Relaxed crystal structures

Sc2Si2O7 (Fd-3m), relaxed in r2SCAN+rVV10:
{"group": "Fd-3m", "origin": 2, "cell": {"a": 9.27}, "sites": [["Sc", "16c", 0, 0, 0], ["Si", "16d", 0.5, 0.5, 0.5], ["O", "8a", 0.125, 0.125, 0.125], ["O", "48f", 0.4259, 0.125, 0.125]]}

Er2Sn2O7 (Fd-3m), relaxed in r2SCAN+rVV10:
{"group": "Fd-3m", "origin": 2, "cell": {"a": 10.31}, "sites": [["Er", "16c", 0, 0, 0], ["Sn", "16d", 0.5, 0.5, 0.5], ["O", "8a", 0.125, 0.125, 0.125], ["O", "48f", 0.4103, 0.125, 0.125]]}

Er2Ti2O7 (Fd-3m), relaxed in r2SCAN+rVV10:
{"group": "Fd-3m", "origin": 2, "cell": {"a": 10.008}, "sites": [["Er", "16c", 0, 0, 0], ["Ti", "16d", 0.5, 0.5, 0.5], ["O", "8a", 0.125, 0.125, 0.125], ["O", "48f", 0.4185, 0.125, 0.125]]}
